Relaxed structures from a DFT study of these cases:
- a 2-atom Au cluster on bare GaN(10-10)
- a single Au adatom on bare GaN(10-10)
- a 3-atom Au cluster on bare GaN(10-10)
- a 4-atom Au cluster on bare GaN(10-10)
- a 5-atom Au cluster on bare GaN(10-10)
- a 6-atom Au cluster on bare GaN(10-10)

They can include metastable forms and reference structures, such as a clean host or a free molecule. Learned potentials proposed many of the starting structures, and made any amorphous part.

A slab (AuGa48N48, net moment 1 μB), relaxed in r2SCAN+rVV10 with the first 48 atoms held:
97
Lattice="10.8451 0 0 -4.9375 9.0948 0 0 0 27.6" pbc="T T F"
N 8.517 0.959 2
N 0.464 2.475 2
N 3.256 3.991 2
N 6.048 5.507 2
N -2.005 7.022 2
N 0.787 8.538 2
Ga 1.319 0.9 2.248
Ga 4.111 2.416 2.248
Ga 6.903 3.932 2.248
Ga -1.15 5.448 2.248
Ga 1.642 6.964 2.248
Ga 4.434 8.479 2.248
Ga 6.825 0.746 2.797
Ga -1.228 2.262 2.797
Ga 1.564 3.778 2.797
Ga 4.356 5.293 2.797
Ga -3.697 6.809 2.797
Ga -0.904 8.325 2.797
N 3.105 0.939 2.882
N 5.898 2.455 2.882
N -2.156 3.97 2.882
N 0.637 5.486 2.882
N 3.429 7.002 2.882
N -4.624 8.518 2.882
N 7.118 0.207 4.729
N -0.935 1.723 4.729
N 1.857 3.238 4.729
N 4.649 4.754 4.729
N -3.404 6.27 4.729
N -0.612 7.786 4.729
Ga -0.011 0.02 4.779
Ga 2.781 1.536 4.779
Ga 5.573 3.052 4.779
Ga -2.48 4.567 4.779
Ga 0.312 6.083 4.779
Ga 3.105 7.599 4.779
N 1.699 0.199 5.649
Ga 8.215 1.514 5.622
N 4.491 1.715 5.649
Ga 0.162 3.03 5.622
N 7.284 3.231 5.649
Ga 2.955 4.546 5.622
N -0.77 4.747 5.649
Ga 5.747 6.062 5.622
N 2.023 6.263 5.649
Ga -2.306 7.578 5.622
N 4.815 7.778 5.649
Ga 0.486 9.093 5.622
Ga 1.399 0.754 7.511
N 8.518 0.957 7.481
Ga 4.186 2.276 7.506
N 0.467 2.473 7.484
Ga 6.977 3.796 7.499
N 3.263 3.995 7.481
Ga -1.073 5.309 7.506
N 6.049 5.506 7.474
Ga 1.721 6.817 7.511
N -2.012 7.019 7.481
Ga 4.514 8.333 7.508
N 0.787 8.535 7.484
Ga 6.814 0.767 8.35
N 3.095 0.966 8.404
Ga -1.239 2.282 8.35
N 5.895 2.476 8.401
Ga 1.554 3.81 8.351
N 8.673 3.984 8.401
Ga 4.349 5.341 8.369
N 0.62 5.509 8.404
Ga 7.113 6.841 8.369
N 3.411 7.036 8.401
Ga -0.926 8.351 8.352
N -4.643 8.551 8.401
N 4.659 4.739 10.221
N 7.448 6.253 10.221
N 7.14 0.18 10.262
Ga 2.795 1.497 10.339
N 9.921 1.69 10.262
Ga 5.54 3.025 10.285
N 1.872 3.208 10.252
Ga -2.439 4.581 10.284
Ga 0.337 6.05 10.339
Ga 3.155 7.546 10.344
N -0.595 7.757 10.252
Ga 5.914 9.044 10.344
Ga 5.346 0.134 10.882
Ga 8.157 1.623 10.905
Ga 0.092 3.169 10.882
Ga 2.89 4.687 10.881
Ga -2.389 7.708 10.881
N 1.7 0.195 11.131
N 4.497 1.714 11.133
N 7.277 3.243 11.127
N -0.772 4.741 11.133
Ga 5.714 6.122 11.148
N 2.026 6.259 11.131
N 4.833 7.745 11.138
Au 6.605 4.481 12.823

A slab (AuGa48N48, net moment 1 μB), relaxed in PBEsol with the first 48 atoms held:
97
Lattice="10.8451 0 0 -4.9375 9.0948 0 0 0 27.6" pbc="T T F"
N 8.517 0.959 2
N 0.464 2.475 2
N 3.256 3.991 2
N 6.048 5.507 2
N -2.005 7.022 2
N 0.787 8.538 2
Ga 1.319 0.9 2.248
Ga 4.111 2.416 2.248
Ga 6.903 3.932 2.248
Ga -1.15 5.448 2.248
Ga 1.642 6.964 2.248
Ga 4.434 8.479 2.248
Ga 6.825 0.746 2.797
Ga -1.228 2.262 2.797
Ga 1.564 3.778 2.797
Ga 4.356 5.293 2.797
Ga -3.697 6.809 2.797
Ga -0.904 8.325 2.797
N 3.105 0.939 2.882
N 5.898 2.455 2.882
N -2.156 3.97 2.882
N 0.637 5.486 2.882
N 3.429 7.002 2.882
N -4.624 8.518 2.882
N 7.118 0.207 4.729
N -0.935 1.723 4.729
N 1.857 3.238 4.729
N 4.649 4.754 4.729
N -3.404 6.27 4.729
N -0.612 7.786 4.729
Ga -0.011 0.02 4.779
Ga 2.781 1.536 4.779
Ga 5.573 3.052 4.779
Ga -2.48 4.567 4.779
Ga 0.312 6.083 4.779
Ga 3.105 7.599 4.779
N 1.699 0.199 5.649
Ga 8.215 1.514 5.622
N 4.491 1.715 5.649
Ga 0.162 3.03 5.622
N 7.284 3.231 5.649
Ga 2.955 4.546 5.622
N -0.77 4.747 5.649
Ga 5.747 6.062 5.622
N 2.023 6.263 5.649
Ga -2.306 7.578 5.622
N 4.815 7.778 5.649
Ga 0.486 9.093 5.622
Ga 1.399 0.754 7.515
N 8.518 0.958 7.484
Ga 4.186 2.275 7.51
N 0.466 2.473 7.488
Ga 6.977 3.796 7.503
N 3.262 3.995 7.484
Ga -1.073 5.308 7.51
N 6.048 5.506 7.477
Ga 1.721 6.817 7.515
N -2.012 7.019 7.484
Ga 4.513 8.334 7.511
N 0.787 8.535 7.488
Ga 6.814 0.767 8.359
N 3.095 0.966 8.413
Ga -1.24 2.283 8.359
N 5.895 2.478 8.412
Ga 1.554 3.809 8.36
N 8.672 3.985 8.412
Ga 4.349 5.34 8.377
N 0.62 5.51 8.412
Ga 7.113 6.841 8.377
N 3.412 7.037 8.41
Ga -0.926 8.351 8.36
N 6.201 8.551 8.41
N 4.661 4.742 10.232
N 7.445 6.253 10.232
N 7.14 0.177 10.273
Ga 2.795 1.496 10.348
N 9.923 1.688 10.273
Ga 5.54 3.025 10.298
N 1.873 3.208 10.262
Ga -2.439 4.582 10.298
Ga 0.338 6.05 10.348
N -0.595 7.755 10.262
Ga 3.154 7.544 10.353
Ga 5.916 9.043 10.353
Ga 5.343 0.139 10.887
Ga 8.154 1.627 10.911
Ga 0.089 3.174 10.887
Ga 2.888 4.691 10.886
Ga -2.392 7.713 10.886
N 1.698 0.199 11.154
N 4.493 1.718 11.155
N 7.275 3.247 11.153
N -0.773 4.747 11.155
Ga 5.714 6.123 11.164
N 2.023 6.263 11.154
N 4.832 7.747 11.153
Au 6.606 4.479 12.835

A slab (AuGa48N48, net moment 1 μB), relaxed in rev-vdW-DF2 with the first 48 atoms held:
97
Lattice="10.8451 0 0 -4.9375 9.0948 0 0 0 27.6" pbc="T T F"
N 8.517 0.959 2
N 0.464 2.475 2
N 3.256 3.991 2
N 6.048 5.507 2
N -2.005 7.022 2
N 0.787 8.538 2
Ga 1.319 0.9 2.248
Ga 4.111 2.416 2.248
Ga 6.903 3.932 2.248
Ga -1.15 5.448 2.248
Ga 1.642 6.964 2.248
Ga 4.434 8.479 2.248
Ga 6.825 0.746 2.797
Ga -1.228 2.262 2.797
Ga 1.564 3.778 2.797
Ga 4.356 5.293 2.797
Ga -3.697 6.809 2.797
Ga -0.904 8.325 2.797
N 3.105 0.939 2.882
N 5.898 2.455 2.882
N -2.156 3.97 2.882
N 0.637 5.486 2.882
N 3.429 7.002 2.882
N -4.624 8.518 2.882
N 7.118 0.207 4.729
N -0.935 1.723 4.729
N 1.857 3.238 4.729
N 4.649 4.754 4.729
N -3.404 6.27 4.729
N -0.612 7.786 4.729
Ga -0.011 0.02 4.779
Ga 2.781 1.536 4.779
Ga 5.573 3.052 4.779
Ga -2.48 4.567 4.779
Ga 0.312 6.083 4.779
Ga 3.105 7.599 4.779
N 1.699 0.199 5.649
Ga 8.215 1.514 5.622
N 4.491 1.715 5.649
Ga 0.162 3.03 5.622
N 7.284 3.231 5.649
Ga 2.955 4.546 5.622
N -0.77 4.747 5.649
Ga 5.747 6.062 5.622
N 2.023 6.263 5.649
Ga -2.306 7.578 5.622
N 4.815 7.778 5.649
Ga 0.486 9.093 5.622
Ga 1.4 0.751 7.533
N 8.518 0.957 7.499
Ga 4.187 2.272 7.529
N 0.466 2.474 7.502
Ga 6.979 3.793 7.521
N 3.262 3.996 7.499
Ga -1.071 5.306 7.529
N 6.048 5.507 7.492
Ga 1.723 6.814 7.533
N -2.013 7.021 7.499
Ga 4.515 8.33 7.53
N 0.786 8.536 7.502
Ga 6.816 0.763 8.393
Ga -1.238 2.278 8.392
N 5.894 2.477 8.447
Ga 1.556 3.806 8.393
N 8.673 3.985 8.447
Ga 4.352 5.335 8.413
Ga 7.116 6.836 8.412
N 3.411 7.036 8.448
Ga -0.924 8.347 8.394
N -4.643 8.551 8.448
N 3.094 0.967 8.452
N 0.619 5.51 8.452
N 7.139 0.175 10.317
N 9.925 1.688 10.317
Ga 5.544 3.021 10.348
N 1.873 3.207 10.307
Ga -2.438 4.575 10.348
N 4.664 4.741 10.281
N 7.444 6.25 10.281
N -0.595 7.755 10.308
Ga 2.797 1.493 10.403
Ga 0.34 6.046 10.403
Ga 3.156 7.541 10.406
Ga 5.918 9.04 10.406
Ga 5.347 0.13 10.976
Ga 8.164 1.61 11.002
Ga 0.094 3.166 10.976
Ga 2.894 4.681 10.974
Ga -2.387 7.702 10.974
N 1.698 0.199 11.231
N 4.494 1.721 11.23
N 7.277 3.243 11.222
N -0.776 4.748 11.23
Ga 5.716 6.119 11.244
N 2.023 6.264 11.231
N 4.828 7.754 11.234
Au 6.603 4.484 12.953

A slab (Au2Ga48N48), relaxed in r2SCAN+rVV10 with the first 48 atoms held:
98
Lattice="10.8451 0 0 -4.9375 9.0948 0 0 0 27.6" pbc="T T F"
N 8.517 0.959 2
N 0.464 2.475 2
N 3.256 3.991 2
N 6.048 5.507 2
N -2.005 7.022 2
N 0.787 8.538 2
Ga 1.319 0.9 2.248
Ga 4.111 2.416 2.248
Ga 6.903 3.932 2.248
Ga -1.15 5.448 2.248
Ga 1.642 6.964 2.248
Ga 4.434 8.479 2.248
Ga 6.825 0.746 2.797
Ga -1.228 2.262 2.797
Ga 1.564 3.778 2.797
Ga 4.356 5.293 2.797
Ga -3.697 6.809 2.797
Ga -0.904 8.325 2.797
N 3.105 0.939 2.882
N 5.898 2.455 2.882
N -2.156 3.97 2.882
N 0.637 5.486 2.882
N 3.429 7.002 2.882
N -4.624 8.518 2.882
N 7.118 0.207 4.729
N -0.935 1.723 4.729
N 1.857 3.238 4.729
N 4.649 4.754 4.729
N -3.404 6.27 4.729
N -0.612 7.786 4.729
Ga -0.011 0.02 4.779
Ga 2.781 1.536 4.779
Ga 5.573 3.052 4.779
Ga -2.48 4.567 4.779
Ga 0.312 6.083 4.779
Ga 3.105 7.599 4.779
N 1.699 0.199 5.649
Ga 8.215 1.514 5.622
N 4.491 1.715 5.649
Ga 0.162 3.03 5.622
N 7.284 3.231 5.649
Ga 2.955 4.546 5.622
N -0.77 4.747 5.649
Ga 5.747 6.062 5.622
N 2.023 6.263 5.649
Ga -2.306 7.578 5.622
N 4.815 7.778 5.649
Ga 0.486 9.093 5.622
Ga 1.401 0.757 7.506
N 8.511 0.954 7.483
Ga 4.19 2.274 7.512
N 0.473 2.476 7.48
Ga 6.974 3.79 7.499
N 3.264 3.998 7.495
Ga -1.073 5.318 7.495
N 6.046 5.502 7.467
Ga 1.721 6.82 7.516
N -2.002 7.025 7.467
Ga 4.506 8.332 7.508
N 0.777 8.53 7.49
Ga -1.234 2.277 8.339
Ga -3.721 6.855 8.335
Ga 6.799 0.772 8.356
N 3.091 0.968 8.404
N 5.886 2.484 8.408
Ga 1.555 3.805 8.356
N -2.15 3.982 8.373
Ga 4.361 5.33 8.383
N 0.614 5.504 8.422
N 3.415 7.025 8.415
Ga -0.942 8.348 8.381
N 6.197 8.556 8.388
N 7.446 6.245 10.132
N -0.913 1.698 10.25
Ga 8.337 4.535 10.229
N 7.128 0.17 10.256
Ga 2.8 1.475 10.338
Ga 5.587 3.023 10.345
N 1.87 3.213 10.266
N 4.684 4.745 10.286
Ga 0.352 6.089 10.321
Ga 3.136 7.559 10.349
N -0.622 7.756 10.27
Ga -4.904 9.064 10.321
Ga 5.334 0.131 10.888
Ga 8.139 1.644 10.87
Ga 0.105 3.134 10.911
Ga 2.898 4.686 10.895
Ga 5.744 6.179 11.028
N 1.71 0.179 11.127
N 4.492 1.715 11.134
N 7.303 3.231 11.111
N 2.027 6.256 11.15
Ga -2.401 7.626 11.078
N 4.826 7.782 11.134
N -0.773 4.749 11.164
Au -1.907 5.662 12.723
Au 6.75 6.846 13.288

A slab (Au2Ga48N48), relaxed in r2SCAN+rVV10 with the first 48 atoms held:
98
Lattice="10.8451 0 0 -4.9375 9.0948 0 0 0 27.6" pbc="T T F"
N 8.517 0.959 2
N 0.464 2.475 2
N 3.256 3.991 2
N 6.048 5.507 2
N -2.005 7.022 2
N 0.787 8.538 2
Ga 1.319 0.9 2.248
Ga 4.111 2.416 2.248
Ga 6.903 3.932 2.248
Ga -1.15 5.448 2.248
Ga 1.642 6.964 2.248
Ga 4.434 8.479 2.248
Ga 6.825 0.746 2.797
Ga -1.228 2.262 2.797
Ga 1.564 3.778 2.797
Ga 4.356 5.293 2.797
Ga -3.697 6.809 2.797
Ga -0.904 8.325 2.797
N 3.105 0.939 2.882
N 5.898 2.455 2.882
N -2.156 3.97 2.882
N 0.637 5.486 2.882
N 3.429 7.002 2.882
N -4.624 8.518 2.882
N 7.118 0.207 4.729
N -0.935 1.723 4.729
N 1.857 3.238 4.729
N 4.649 4.754 4.729
N -3.404 6.27 4.729
N -0.612 7.786 4.729
Ga -0.011 0.02 4.779
Ga 2.781 1.536 4.779
Ga 5.573 3.052 4.779
Ga -2.48 4.567 4.779
Ga 0.312 6.083 4.779
Ga 3.105 7.599 4.779
N 1.699 0.199 5.649
Ga 8.215 1.514 5.622
N 4.491 1.715 5.649
Ga 0.162 3.03 5.622
N 7.284 3.231 5.649
Ga 2.955 4.546 5.622
N -0.77 4.747 5.649
Ga 5.747 6.062 5.622
N 2.023 6.263 5.649
Ga -2.306 7.578 5.622
N 4.815 7.778 5.649
Ga 0.486 9.093 5.622
Ga 1.398 0.759 7.509
N 8.518 0.957 7.48
Ga 4.187 2.27 7.508
N 0.462 2.474 7.482
Ga 6.98 3.79 7.504
N 3.255 3.987 7.484
Ga -1.069 5.304 7.508
N 6.049 5.505 7.483
Ga 1.718 6.82 7.509
N -2.001 7.021 7.484
Ga 4.512 8.336 7.508
N 0.789 8.539 7.482
Ga 4.335 5.327 8.348
Ga -3.714 6.846 8.348
Ga 6.814 0.775 8.36
N 3.092 0.966 8.405
Ga 9.599 2.287 8.359
N 5.887 2.481 8.401
Ga 1.544 3.807 8.357
N 8.673 3.994 8.401
N 0.621 5.512 8.406
N 3.413 7.027 8.397
Ga -0.919 8.358 8.357
N -4.637 8.545 8.397
N 7.13 0.177 10.24
N -0.916 1.696 10.24
N 4.659 4.731 10.248
N -3.389 6.249 10.248
Ga 2.799 1.504 10.34
Ga 5.562 3.014 10.304
N 1.867 3.211 10.258
Ga -2.442 4.556 10.304
Ga 0.331 6.051 10.34
Ga 3.116 7.561 10.329
N -0.594 7.762 10.257
Ga -4.922 9.085 10.33
Ga 5.355 0.14 10.903
Ga 0.081 3.165 10.903
Ga 2.874 4.686 10.891
Ga 5.667 6.209 10.878
Ga -2.379 7.722 10.891
Ga 8.188 1.566 10.976
N 1.702 0.2 11.13
N 4.494 1.716 11.133
N 7.282 3.234 11.071
N -0.772 4.746 11.132
N 2.022 6.261 11.13
N 4.812 7.784 11.11
Au 7.6 2.652 13.099
Au 8.088 1.762 15.362

A slab (Au2Ga48N48), relaxed in PBEsol with the first 48 atoms held:
98
Lattice="10.8451 0 0 -4.9375 9.0948 0 0 0 27.6" pbc="T T F"
N 8.517 0.959 2
N 0.464 2.475 2
N 3.256 3.991 2
N 6.048 5.507 2
N -2.005 7.022 2
N 0.787 8.538 2
Ga 1.319 0.9 2.248
Ga 4.111 2.416 2.248
Ga 6.903 3.932 2.248
Ga -1.15 5.448 2.248
Ga 1.642 6.964 2.248
Ga 4.434 8.479 2.248
Ga 6.825 0.746 2.797
Ga -1.228 2.262 2.797
Ga 1.564 3.778 2.797
Ga 4.356 5.293 2.797
Ga -3.697 6.809 2.797
Ga -0.904 8.325 2.797
N 3.105 0.939 2.882
N 5.898 2.455 2.882
N -2.156 3.97 2.882
N 0.637 5.486 2.882
N 3.429 7.002 2.882
N -4.624 8.518 2.882
N 7.118 0.207 4.729
N -0.935 1.723 4.729
N 1.857 3.238 4.729
N 4.649 4.754 4.729
N -3.404 6.27 4.729
N -0.612 7.786 4.729
Ga -0.011 0.02 4.779
Ga 2.781 1.536 4.779
Ga 5.573 3.052 4.779
Ga -2.48 4.567 4.779
Ga 0.312 6.083 4.779
Ga 3.105 7.599 4.779
N 1.699 0.199 5.649
Ga 8.215 1.514 5.622
N 4.491 1.715 5.649
Ga 0.162 3.03 5.622
N 7.284 3.231 5.649
Ga 2.955 4.546 5.622
N -0.77 4.747 5.649
Ga 5.747 6.062 5.622
N 2.023 6.263 5.649
Ga -2.306 7.578 5.622
N 4.815 7.778 5.649
Ga 0.486 9.093 5.622
Ga 1.402 0.757 7.509
N 8.511 0.954 7.487
Ga 4.19 2.273 7.516
N 0.473 2.476 7.483
Ga 6.975 3.789 7.504
N 3.263 3.998 7.499
Ga -1.072 5.317 7.499
N 6.046 5.502 7.47
Ga 1.722 6.819 7.521
N -2.001 7.026 7.47
Ga 4.506 8.332 7.511
N 0.776 8.53 7.495
Ga -1.233 2.277 8.348
Ga -3.721 6.855 8.341
Ga 6.799 0.771 8.364
N 3.09 0.969 8.413
N 5.886 2.485 8.417
Ga 1.555 3.804 8.365
N -2.149 3.983 8.383
Ga 4.362 5.329 8.392
N 0.612 5.504 8.434
N 3.416 7.026 8.427
Ga -0.942 8.348 8.392
N 6.197 8.557 8.397
N 7.448 6.245 10.139
Ga 8.337 4.534 10.241
N 7.13 0.168 10.267
Ga 2.801 1.475 10.349
N -0.912 1.696 10.261
N 1.87 3.213 10.278
N 4.685 4.744 10.298
Ga 0.353 6.089 10.335
N -0.624 7.755 10.284
Ga -4.902 9.063 10.332
Ga 5.586 3.022 10.354
Ga 3.137 7.557 10.362
Ga 5.332 0.136 10.894
Ga 8.137 1.648 10.876
Ga 0.103 3.135 10.927
Ga 2.895 4.691 10.901
Ga 5.746 6.181 11.037
N 1.708 0.186 11.149
N 7.3 3.235 11.133
Ga -2.405 7.627 11.094
N 4.49 1.72 11.156
N -0.775 4.753 11.194
N 2.025 6.261 11.174
N 4.827 7.785 11.158
Au -1.916 5.649 12.726
Au 6.759 6.862 13.284

A slab (Au2Ga48N48), relaxed in rev-vdW-DF2 with the first 48 atoms held:
98
Lattice="10.8451 0 0 -4.9375 9.0948 0 0 0 27.6" pbc="T T F"
N 8.517 0.959 2
N 0.464 2.475 2
N 3.256 3.991 2
N 6.048 5.507 2
N -2.005 7.022 2
N 0.787 8.538 2
Ga 1.319 0.9 2.248
Ga 4.111 2.416 2.248
Ga 6.903 3.932 2.248
Ga -1.15 5.448 2.248
Ga 1.642 6.964 2.248
Ga 4.434 8.479 2.248
Ga 6.825 0.746 2.797
Ga -1.228 2.262 2.797
Ga 1.564 3.778 2.797
Ga 4.356 5.293 2.797
Ga -3.697 6.809 2.797
Ga -0.904 8.325 2.797
N 3.105 0.939 2.882
N 5.898 2.455 2.882
N -2.156 3.97 2.882
N 0.637 5.486 2.882
N 3.429 7.002 2.882
N -4.624 8.518 2.882
N 7.118 0.207 4.729
N -0.935 1.723 4.729
N 1.857 3.238 4.729
N 4.649 4.754 4.729
N -3.404 6.27 4.729
N -0.612 7.786 4.729
Ga -0.011 0.02 4.779
Ga 2.781 1.536 4.779
Ga 5.573 3.052 4.779
Ga -2.48 4.567 4.779
Ga 0.312 6.083 4.779
Ga 3.105 7.599 4.779
N 1.699 0.199 5.649
Ga 8.215 1.514 5.622
N 4.491 1.715 5.649
Ga 0.162 3.03 5.622
N 7.284 3.231 5.649
Ga 2.955 4.546 5.622
N -0.77 4.747 5.649
Ga 5.747 6.062 5.622
N 2.023 6.263 5.649
Ga -2.306 7.578 5.622
N 4.815 7.778 5.649
Ga 0.486 9.093 5.622
Ga 1.404 0.753 7.528
N 8.51 0.954 7.501
Ga 4.192 2.27 7.535
N 0.473 2.477 7.497
Ga 6.975 3.786 7.522
N 3.264 3.998 7.513
Ga -1.07 5.314 7.517
N 6.046 5.504 7.488
Ga 1.723 6.817 7.538
N -2.003 7.026 7.487
Ga 4.509 8.328 7.53
N 0.777 8.531 7.508
Ga 6.802 0.768 8.398
Ga -1.231 2.273 8.38
Ga 1.558 3.8 8.398
N -2.151 3.983 8.418
Ga 4.363 5.325 8.427
Ga -3.717 6.848 8.383
Ga -0.938 8.344 8.423
N 6.198 8.556 8.434
N 3.091 0.969 8.45
N 5.886 2.485 8.456
N 0.613 5.505 8.467
N 3.414 7.024 8.461
N 7.447 6.246 10.203
N 7.127 0.168 10.312
N -0.912 1.696 10.304
N 1.873 3.214 10.322
Ga 8.341 4.529 10.291
N 4.686 4.746 10.347
N -0.625 7.754 10.328
Ga 2.803 1.472 10.401
Ga 5.589 3.02 10.411
Ga 0.355 6.084 10.382
Ga 3.136 7.555 10.411
Ga -4.903 9.059 10.382
Ga 5.337 0.126 10.985
Ga 8.143 1.637 10.965
Ga 0.114 3.118 11.011
Ga 2.9 4.684 10.992
Ga 5.745 6.177 11.124
N 1.704 0.191 11.225
N 4.489 1.721 11.234
N 7.302 3.236 11.208
Ga -2.401 7.627 11.167
N 4.82 7.788 11.223
N -0.773 4.748 11.253
N 2.021 6.263 11.25
Au -1.884 5.646 12.839
Au 6.739 6.797 13.439

A slab (Au2Ga48N48), relaxed in PBEsol with the first 48 atoms held:
98
Lattice="10.8451 0 0 -4.9375 9.0948 0 0 0 27.6" pbc="T T F"
N 8.517 0.959 2
N 0.464 2.475 2
N 3.256 3.991 2
N 6.048 5.507 2
N -2.005 7.022 2
N 0.787 8.538 2
Ga 1.319 0.9 2.248
Ga 4.111 2.416 2.248
Ga 6.903 3.932 2.248
Ga -1.15 5.448 2.248
Ga 1.642 6.964 2.248
Ga 4.434 8.479 2.248
Ga 6.825 0.746 2.797
Ga -1.228 2.262 2.797
Ga 1.564 3.778 2.797
Ga 4.356 5.293 2.797
Ga -3.697 6.809 2.797
Ga -0.904 8.325 2.797
N 3.105 0.939 2.882
N 5.898 2.455 2.882
N -2.156 3.97 2.882
N 0.637 5.486 2.882
N 3.429 7.002 2.882
N -4.624 8.518 2.882
N 7.118 0.207 4.729
N -0.935 1.723 4.729
N 1.857 3.238 4.729
N 4.649 4.754 4.729
N -3.404 6.27 4.729
N -0.612 7.786 4.729
Ga -0.011 0.02 4.779
Ga 2.781 1.536 4.779
Ga 5.573 3.052 4.779
Ga -2.48 4.567 4.779
Ga 0.312 6.083 4.779
Ga 3.105 7.599 4.779
N 1.699 0.199 5.649
Ga 8.215 1.514 5.622
N 4.491 1.715 5.649
Ga 0.162 3.03 5.622
N 7.284 3.231 5.649
Ga 2.955 4.546 5.622
N -0.77 4.747 5.649
Ga 5.747 6.062 5.622
N 2.023 6.263 5.649
Ga -2.306 7.578 5.622
N 4.815 7.778 5.649
Ga 0.486 9.093 5.622
Ga 1.398 0.759 7.512
N 8.517 0.959 7.484
Ga 4.189 2.271 7.512
N 0.463 2.475 7.485
Ga 6.98 3.79 7.507
N 3.256 3.987 7.486
Ga -1.071 5.303 7.512
N 6.048 5.506 7.485
Ga 1.717 6.82 7.512
N -2.002 7.021 7.486
Ga 4.512 8.336 7.512
N 0.788 8.539 7.486
Ga 6.814 0.774 8.369
N 3.093 0.967 8.412
Ga 9.599 2.286 8.369
N 5.888 2.483 8.413
Ga 1.545 3.807 8.366
N 8.671 3.993 8.413
Ga 4.336 5.327 8.357
N 0.62 5.512 8.412
Ga -3.714 6.845 8.357
N 3.412 7.028 8.404
Ga -0.919 8.357 8.366
N -4.637 8.546 8.404
N 7.13 0.173 10.251
Ga 2.796 1.501 10.349
N -0.914 1.694 10.251
Ga 5.564 3.011 10.318
N 1.868 3.209 10.268
Ga -2.44 4.553 10.318
N 4.66 4.727 10.258
Ga 0.333 6.051 10.349
N -3.388 6.246 10.259
Ga 3.118 7.559 10.338
N -0.593 7.761 10.269
Ga -4.923 9.082 10.338
Ga 5.351 0.145 10.908
Ga 0.079 3.17 10.908
Ga 2.871 4.691 10.896
Ga 5.665 6.212 10.883
Ga -2.383 7.726 10.896
Ga 8.186 1.569 10.985
N 7.28 3.239 11.104
N 4.811 7.785 11.134
N 1.696 0.203 11.153
N 4.487 1.72 11.153
N -0.771 4.753 11.154
N 2.02 6.267 11.153
Au 7.599 2.655 13.113
Au 8.044 1.842 15.407

A slab (Au2Ga48N48), relaxed in rev-vdW-DF2 with the first 48 atoms held:
98
Lattice="10.8451 0 0 -4.9375 9.0948 0 0 0 27.6" pbc="T T F"
N 8.517 0.959 2
N 0.464 2.475 2
N 3.256 3.991 2
N 6.048 5.507 2
N -2.005 7.022 2
N 0.787 8.538 2
Ga 1.319 0.9 2.248
Ga 4.111 2.416 2.248
Ga 6.903 3.932 2.248
Ga -1.15 5.448 2.248
Ga 1.642 6.964 2.248
Ga 4.434 8.479 2.248
Ga 6.825 0.746 2.797
Ga -1.228 2.262 2.797
Ga 1.564 3.778 2.797
Ga 4.356 5.293 2.797
Ga -3.697 6.809 2.797
Ga -0.904 8.325 2.797
N 3.105 0.939 2.882
N 5.898 2.455 2.882
N -2.156 3.97 2.882
N 0.637 5.486 2.882
N 3.429 7.002 2.882
N -4.624 8.518 2.882
N 7.118 0.207 4.729
N -0.935 1.723 4.729
N 1.857 3.238 4.729
N 4.649 4.754 4.729
N -3.404 6.27 4.729
N -0.612 7.786 4.729
Ga -0.011 0.02 4.779
Ga 2.781 1.536 4.779
Ga 5.573 3.052 4.779
Ga -2.48 4.567 4.779
Ga 0.312 6.083 4.779
Ga 3.105 7.599 4.779
N 1.699 0.199 5.649
Ga 8.215 1.514 5.622
N 4.491 1.715 5.649
Ga 0.162 3.03 5.622
N 7.284 3.231 5.649
Ga 2.955 4.546 5.622
N -0.77 4.747 5.649
Ga 5.747 6.062 5.622
N 2.023 6.263 5.649
Ga -2.306 7.578 5.622
N 4.815 7.778 5.649
Ga 0.486 9.093 5.622
Ga 1.4 0.756 7.531
N 8.517 0.959 7.498
Ga 4.189 2.267 7.53
N 0.463 2.475 7.5
Ga 6.982 3.787 7.526
N 3.255 3.988 7.501
Ga -1.068 5.301 7.53
N 6.048 5.506 7.5
Ga 1.719 6.817 7.531
N -2.002 7.021 7.501
Ga 4.514 8.333 7.53
N 0.788 8.539 7.5
Ga 6.816 0.77 8.402
Ga 9.602 2.282 8.402
N 5.887 2.482 8.449
Ga 1.547 3.803 8.4
N 8.672 3.994 8.449
Ga 4.338 5.323 8.391
Ga -3.711 6.841 8.391
N 3.412 7.028 8.443
Ga -0.917 8.353 8.4
N -4.637 8.546 8.443
N 3.092 0.966 8.451
N 0.621 5.513 8.451
N 7.129 0.173 10.297
N -0.913 1.695 10.297
N 1.868 3.209 10.314
N 4.66 4.728 10.304
N -3.388 6.247 10.304
N -0.593 7.76 10.314
Ga 2.8 1.498 10.404
Ga 5.566 3.007 10.368
Ga -2.438 4.55 10.368
Ga 0.334 6.047 10.404
Ga 3.119 7.555 10.392
Ga -4.919 9.079 10.392
Ga 5.357 0.135 10.996
Ga 0.085 3.16 10.996
Ga 2.877 4.681 10.987
Ga 5.67 6.203 10.973
Ga -2.377 7.716 10.987
Ga 8.191 1.559 11.062
N 1.698 0.204 11.229
N 4.489 1.722 11.23
N 7.281 3.236 11.168
N -0.774 4.752 11.23
N 2.02 6.267 11.229
N 4.81 7.788 11.208
Au 7.596 2.657 13.211
Au 8.071 1.786 15.509
